Relaxed point defects in Cd2O3Cs2 (P21/c)

Each is one defect in a periodic cell, named by the atoms that it adds and removes. Nearby atoms may have rearranged, and its site needn't be the most stable one. Unless it was free, the lattice is the bulk crystal's, which may come from another functional.

One interstitial O atom (Cd16Cs16O25), relaxed in r2SCAN with the lattice free:
57
Lattice="3.7887 6.7971 6.363 3.8322 -6.8474 6.3928 1.857 0.0351 -19.5525" pbc="T T T"
Cs 3.688 0.908 -13.7
Cd 4.323 -2.641 -12.727
Cd 4.316 4.217 -12.745
O 5.528 2.46 -11.971
O 5.662 -4.385 -11.909
O 4.047 -0.981 -11.235
Cd 5.59 -6.096 -10.457
Cd 5.213 0.822 -10.546
O 7.364 0.633 -10.251
Cs 6.156 4.192 -9.562
Cs 5.841 -2.631 -9.498
Cd 2.817 -0.835 -9.336
O 4.125 0.897 -8.614
O 2.775 -2.533 -7.901
Cs 7.62 0.854 -7.341
Cd 4.12 2.602 -7.187
Cd 4.139 -4.243 -7.117
O 6.127 3.362 -6.794
O 6.135 -3.406 -6.744
Cs 4.711 -0.924 -6.183
Cs 4.679 5.858 -6.16
O 2.898 2.495 -5.304
O 8.045 -0.987 -4.833
O 1.548 -0.935 -4.59
Cs 6.124 -4.332 -4.011
Cs 6.188 2.459 -4.028
Cd 2.856 0.798 -3.868
O 4.808 -0.035 -3.422
Cd 6.793 -0.831 -2.985
Cs 3.381 -2.554 -2.801
Cs 3.273 4.3 -2.813
O 8.114 0.902 -2.233
O 1.626 0.943 -1.97
O 6.603 -2.527 -1.545
Cs 4.782 0.901 -0.682
Cs 4.794 -5.961 -0.628
O 3.371 -3.479 -0.068
O 3.335 3.398 -0.047
Cd 5.367 -2.642 0.305
Cd 5.342 4.157 0.346
Cs 1.985 -0.946 0.496
O 6.691 2.439 1.096
O 5.18 -0.99 1.785
Cd 6.501 0.743 2.537
Cs 3.664 -4.254 2.687
Cs 3.306 2.568 2.721
O 8.486 -0.053 2.973
O 1.908 -0.036 3.174
Cd 3.916 -0.789 3.646
Cd 4.249 5.937 3.705
O 5.249 0.899 4.384
O 3.843 -2.501 5.098
O 3.934 4.299 5.13
Cd 5.182 -4.245 5.915
Cd 5.146 2.542 5.904
Cs 5.674 -0.942 6.892
O 5.93 -0.721 9.802
